Relaxed structures from a DFT study of CCHCHO adsorbed on Ir(111)

They can include metastable forms and reference structures, such as a clean host or a free molecule. Learned potentials proposed many of the starting structures, and made any amorphous part.

A slab (C3H2Ir96O), relaxed in rev-vdW-DF2 with the first 64 atoms held:
102
Lattice="10.9144 0 0 -5.4572 9.4522 0 0 0 27.5" pbc="T T F"
Ir 1.364 0.788 6
Ir 4.093 0.788 6
Ir 6.822 0.788 6
Ir 9.55 0.788 6
Ir 0 3.151 6
Ir 2.729 3.151 6
Ir 5.457 3.151 6
Ir 8.186 3.151 6
Ir -1.364 5.514 6
Ir 1.364 5.514 6
Ir 4.093 5.514 6
Ir 6.822 5.514 6
Ir -2.729 7.877 6
Ir 0 7.877 6
Ir 2.729 7.877 6
Ir 5.457 7.877 6
Ir 0 0 8.228
Ir 2.729 0 8.228
Ir 5.457 0 8.228
Ir 8.186 0 8.228
Ir -1.364 2.363 8.228
Ir 1.364 2.363 8.228
Ir 4.093 2.363 8.228
Ir 6.822 2.363 8.228
Ir -2.729 4.726 8.228
Ir 0 4.726 8.228
Ir 2.729 4.726 8.228
Ir 5.457 4.726 8.228
Ir -4.093 7.089 8.228
Ir -1.364 7.089 8.228
Ir 1.364 7.089 8.228
Ir 4.093 7.089 8.228
Ir 0 1.575 10.456
Ir 2.729 1.575 10.456
Ir 5.457 1.575 10.456
Ir 8.186 1.575 10.456
Ir -1.364 3.938 10.456
Ir 1.364 3.938 10.456
Ir 4.093 3.938 10.456
Ir 6.822 3.938 10.456
Ir -2.729 6.301 10.456
Ir 0 6.301 10.456
Ir 2.729 6.301 10.456
Ir 5.457 6.301 10.456
Ir -4.093 8.665 10.456
Ir -1.364 8.665 10.456
Ir 1.364 8.665 10.456
Ir 4.093 8.665 10.456
Ir 1.364 0.788 12.684
Ir 4.093 0.788 12.684
Ir 6.822 0.788 12.684
Ir 9.55 0.788 12.684
Ir 0 3.151 12.684
Ir 2.729 3.151 12.684
Ir 5.457 3.151 12.684
Ir 8.186 3.151 12.684
Ir -1.364 5.514 12.684
Ir 1.364 5.514 12.684
Ir 4.093 5.514 12.684
Ir 6.822 5.514 12.684
Ir -2.729 7.877 12.684
Ir 0 7.877 12.684
Ir 2.729 7.877 12.684
Ir 5.457 7.877 12.684
Ir -1.36 2.362 14.89
Ir 1.375 2.366 14.894
Ir 4.109 2.372 14.906
Ir 6.822 2.364 14.886
Ir 0.002 4.723 14.905
Ir 2.748 4.726 14.906
Ir 5.463 4.723 14.886
Ir 8.179 4.732 14.918
Ir -1.386 7.073 14.934
Ir 1.363 7.084 14.894
Ir 4.106 7.08 14.917
Ir 6.821 7.078 14.922
Ir -5.453 9.45 14.888
Ir 2.731 9.45 14.899
Ir -2.728 9.451 14.9
Ir -0.001 9.451 14.89
Ir 5.472 1.523 17.075
Ir 0.019 1.572 17.076
Ir 2.745 1.58 17.083
Ir 8.201 1.564 17.083
Ir -1.326 3.908 17.081
Ir 1.386 3.929 17.087
Ir 6.913 3.868 17.134
Ir 0.023 6.295 17.08
Ir 2.698 6.32 17.075
Ir -4.083 8.7 17.068
Ir -1.352 8.673 17.076
Ir 1.372 8.658 17.078
Ir 4.095 8.689 17.079
Ir 4.069 3.91 17.187
Ir -2.687 6.294 17.171
Ir 5.433 6.382 17.151
C 5.553 4.672 18.315
C 5.628 5.704 19.32
O -2.934 6.303 19.255
C 6.869 6.207 19.846
H 4.754 5.864 19.958
H 6.865 6.573 20.887

A slab (C3H2Ir96O), relaxed in rev-vdW-DF2 with the first 64 atoms held:
102
Lattice="10.9144 0 0 -5.4572 9.4522 0 0 0 27.5" pbc="T T F"
Ir 1.364 0.788 6
Ir 4.093 0.788 6
Ir 6.822 0.788 6
Ir 9.55 0.788 6
Ir 0 3.151 6
Ir 2.729 3.151 6
Ir 5.457 3.151 6
Ir 8.186 3.151 6
Ir -1.364 5.514 6
Ir 1.364 5.514 6
Ir 4.093 5.514 6
Ir 6.822 5.514 6
Ir -2.729 7.877 6
Ir 0 7.877 6
Ir 2.729 7.877 6
Ir 5.457 7.877 6
Ir 0 0 8.228
Ir 2.729 0 8.228
Ir 5.457 0 8.228
Ir 8.186 0 8.228
Ir -1.364 2.363 8.228
Ir 1.364 2.363 8.228
Ir 4.093 2.363 8.228
Ir 6.822 2.363 8.228
Ir -2.729 4.726 8.228
Ir 0 4.726 8.228
Ir 2.729 4.726 8.228
Ir 5.457 4.726 8.228
Ir -4.093 7.089 8.228
Ir -1.364 7.089 8.228
Ir 1.364 7.089 8.228
Ir 4.093 7.089 8.228
Ir 0 1.575 10.456
Ir 2.729 1.575 10.456
Ir 5.457 1.575 10.456
Ir 8.186 1.575 10.456
Ir -1.364 3.938 10.456
Ir 1.364 3.938 10.456
Ir 4.093 3.938 10.456
Ir 6.822 3.938 10.456
Ir -2.729 6.301 10.456
Ir 0 6.301 10.456
Ir 2.729 6.301 10.456
Ir 5.457 6.301 10.456
Ir -4.093 8.665 10.456
Ir -1.364 8.665 10.456
Ir 1.364 8.665 10.456
Ir 4.093 8.665 10.456
Ir 1.364 0.788 12.684
Ir 4.093 0.788 12.684
Ir 6.822 0.788 12.684
Ir 9.55 0.788 12.684
Ir 0 3.151 12.684
Ir 2.729 3.151 12.684
Ir 5.457 3.151 12.684
Ir 8.186 3.151 12.684
Ir -1.364 5.514 12.684
Ir 1.364 5.514 12.684
Ir 4.093 5.514 12.684
Ir 6.822 5.514 12.684
Ir -2.729 7.877 12.684
Ir 0 7.877 12.684
Ir 2.729 7.877 12.684
Ir 5.457 7.877 12.684
Ir 0.004 0.009 14.893
Ir 8.193 -0.001 14.899
Ir -1.35 2.361 14.907
Ir 1.365 2.363 14.898
Ir 4.095 2.364 14.897
Ir 6.829 2.365 14.896
Ir -2.714 4.718 14.918
Ir 0.01 4.715 14.916
Ir 2.731 4.727 14.881
Ir 5.458 4.729 14.897
Ir -4.089 7.089 14.898
Ir -1.347 7.07 14.922
Ir 1.354 7.074 14.929
Ir 4.089 7.091 14.896
Ir -2.73 9.449 14.9
Ir 0.001 9.444 14.893
Ir 2.789 1.537 17.082
Ir 8.15 1.548 17.08
Ir 5.47 1.566 17.078
Ir 4.092 3.939 17.077
Ir 6.793 3.935 17.078
Ir -2.763 6.314 17.07
Ir 2.751 6.288 17.072
Ir 5.453 6.308 17.077
Ir -4.101 8.675 17.08
Ir -1.36 8.665 17.078
Ir 1.377 8.664 17.077
Ir 4.106 8.677 17.076
Ir 0.021 1.545 17.207
Ir 1.449 3.913 17.154
Ir -1.475 3.97 17.189
Ir 0.008 6.304 17.165
C 0.076 3.181 18.367
C -0.809 3.787 19.328
O -0.098 6.108 19.264
C -0.582 5.11 19.861
H -1.407 3.129 19.966
H -0.869 5.29 20.913

A slab (C3H2Ir96O), relaxed in rev-vdW-DF2 with the first 64 atoms held:
102
Lattice="10.9144 0 0 -5.4572 9.4522 0 0 0 27.5" pbc="T T F"
Ir 1.364 0.788 6
Ir 4.093 0.788 6
Ir 6.822 0.788 6
Ir 9.55 0.788 6
Ir 0 3.151 6
Ir 2.729 3.151 6
Ir 5.457 3.151 6
Ir 8.186 3.151 6
Ir -1.364 5.514 6
Ir 1.364 5.514 6
Ir 4.093 5.514 6
Ir 6.822 5.514 6
Ir -2.729 7.877 6
Ir 0 7.877 6
Ir 2.729 7.877 6
Ir 5.457 7.877 6
Ir 0 0 8.228
Ir 2.729 0 8.228
Ir 5.457 0 8.228
Ir 8.186 0 8.228
Ir -1.364 2.363 8.228
Ir 1.364 2.363 8.228
Ir 4.093 2.363 8.228
Ir 6.822 2.363 8.228
Ir -2.729 4.726 8.228
Ir 0 4.726 8.228
Ir 2.729 4.726 8.228
Ir 5.457 4.726 8.228
Ir -4.093 7.089 8.228
Ir -1.364 7.089 8.228
Ir 1.364 7.089 8.228
Ir 4.093 7.089 8.228
Ir 0 1.575 10.456
Ir 2.729 1.575 10.456
Ir 5.457 1.575 10.456
Ir 8.186 1.575 10.456
Ir -1.364 3.938 10.456
Ir 1.364 3.938 10.456
Ir 4.093 3.938 10.456
Ir 6.822 3.938 10.456
Ir -2.729 6.301 10.456
Ir 0 6.301 10.456
Ir 2.729 6.301 10.456
Ir 5.457 6.301 10.456
Ir -4.093 8.665 10.456
Ir -1.364 8.665 10.456
Ir 1.364 8.665 10.456
Ir 4.093 8.665 10.456
Ir 1.364 0.788 12.684
Ir 4.093 0.788 12.684
Ir 6.822 0.788 12.684
Ir 9.55 0.788 12.684
Ir 0 3.151 12.684
Ir 2.729 3.151 12.684
Ir 5.457 3.151 12.684
Ir 8.186 3.151 12.684
Ir -1.364 5.514 12.684
Ir 1.364 5.514 12.684
Ir 4.093 5.514 12.684
Ir 6.822 5.514 12.684
Ir -2.729 7.877 12.684
Ir 0 7.877 12.684
Ir 2.729 7.877 12.684
Ir 5.457 7.877 12.684
Ir 0.004 0.003 14.906
Ir 8.193 0.007 14.916
Ir 1.361 2.352 14.893
Ir 4.096 2.353 14.898
Ir 6.817 2.36 14.878
Ir 9.553 2.351 14.9
Ir -2.723 4.72 14.898
Ir 0.008 4.719 14.899
Ir 2.73 4.724 14.893
Ir 5.457 4.721 14.896
Ir -1.354 7.088 14.891
Ir 1.375 7.107 14.928
Ir 4.098 7.103 14.92
Ir 6.822 7.085 14.899
Ir 0.021 9.445 14.925
Ir -2.726 9.451 14.9
Ir 2.726 1.565 17.078
Ir 5.466 1.583 17.071
Ir 1.37 3.905 17.076
Ir 4.098 3.919 17.078
Ir 6.836 3.92 17.074
Ir -1.352 3.983 17.081
Ir -2.71 6.291 17.08
Ir 0.011 6.281 17.076
Ir 2.752 6.251 17.069
Ir 5.485 6.259 17.08
Ir -4.031 8.628 17.083
Ir -1.355 8.652 17.077
Ir 0.033 1.58 17.207
Ir 8.162 1.633 17.159
Ir 4.145 8.547 17.184
Ir 1.367 8.652 17.171
C 9.492 0.828 18.369
O 1.597 8.647 19.264
C 3.959 9.21 19.33
C 2.703 8.733 19.861
H 4.828 9.029 19.971
H 2.693 8.392 20.912

A slab (C3H2Ir96O), relaxed in rev-vdW-DF2 with the first 64 atoms held:
102
Lattice="10.9144 0 0 -5.4572 9.4522 0 0 0 27.5" pbc="T T F"
Ir 1.364 0.788 6
Ir 4.093 0.788 6
Ir 6.822 0.788 6
Ir 9.55 0.788 6
Ir 0 3.151 6
Ir 2.729 3.151 6
Ir 5.457 3.151 6
Ir 8.186 3.151 6
Ir -1.364 5.514 6
Ir 1.364 5.514 6
Ir 4.093 5.514 6
Ir 6.822 5.514 6
Ir -2.729 7.877 6
Ir 0 7.877 6
Ir 2.729 7.877 6
Ir 5.457 7.877 6
Ir 0 0 8.228
Ir 2.729 0 8.228
Ir 5.457 0 8.228
Ir 8.186 0 8.228
Ir -1.364 2.363 8.228
Ir 1.364 2.363 8.228
Ir 4.093 2.363 8.228
Ir 6.822 2.363 8.228
Ir -2.729 4.726 8.228
Ir 0 4.726 8.228
Ir 2.729 4.726 8.228
Ir 5.457 4.726 8.228
Ir -4.093 7.089 8.228
Ir -1.364 7.089 8.228
Ir 1.364 7.089 8.228
Ir 4.093 7.089 8.228
Ir 0 1.575 10.456
Ir 2.729 1.575 10.456
Ir 5.457 1.575 10.456
Ir 8.186 1.575 10.456
Ir -1.364 3.938 10.456
Ir 1.364 3.938 10.456
Ir 4.093 3.938 10.456
Ir 6.822 3.938 10.456
Ir -2.729 6.301 10.456
Ir 0 6.301 10.456
Ir 2.729 6.301 10.456
Ir 5.457 6.301 10.456
Ir -4.093 8.665 10.456
Ir -1.364 8.665 10.456
Ir 1.364 8.665 10.456
Ir 4.093 8.665 10.456
Ir 1.364 0.788 12.684
Ir 4.093 0.788 12.684
Ir 6.822 0.788 12.684
Ir 9.55 0.788 12.684
Ir 0 3.151 12.684
Ir 2.729 3.151 12.684
Ir 5.457 3.151 12.684
Ir 8.186 3.151 12.684
Ir -1.364 5.514 12.684
Ir 1.364 5.514 12.684
Ir 4.093 5.514 12.684
Ir 6.822 5.514 12.684
Ir -2.729 7.877 12.684
Ir 0 7.877 12.684
Ir 2.729 7.877 12.684
Ir 5.457 7.877 12.684
Ir 2.73 0.002 14.888
Ir 5.46 0 14.899
Ir -1.358 2.364 14.893
Ir 1.381 2.37 14.902
Ir 4.092 2.372 14.897
Ir 6.826 2.363 14.892
Ir -2.727 4.723 14.9
Ir 0.013 4.734 14.894
Ir 2.732 4.742 14.921
Ir 5.45 4.729 14.894
Ir -1.36 7.087 14.893
Ir 1.378 7.075 14.925
Ir 4.084 7.071 14.933
Ir 6.821 7.086 14.892
Ir 2.734 9.445 14.892
Ir -5.456 9.45 14.895
Ir 2.743 1.518 17.074
Ir 0.009 1.571 17.082
Ir 5.478 1.567 17.083
Ir 8.202 1.572 17.077
Ir -1.353 3.926 17.08
Ir 1.312 3.888 17.139
Ir 4.181 3.877 17.142
Ir 6.84 3.93 17.085
Ir -2.718 6.298 17.081
Ir -0.047 6.314 17.078
Ir 5.525 6.308 17.078
Ir -4.083 8.656 17.077
Ir -1.355 8.656 17.078
Ir 1.367 8.682 17.068
Ir 4.114 8.681 17.067
Ir 2.737 6.359 17.298
C 2.754 4.576 18.357
O 2.734 6.978 19.29
C 2.749 4.708 19.774
C 2.741 6.022 20.179
H 2.756 3.853 20.449
H 2.742 6.352 21.225
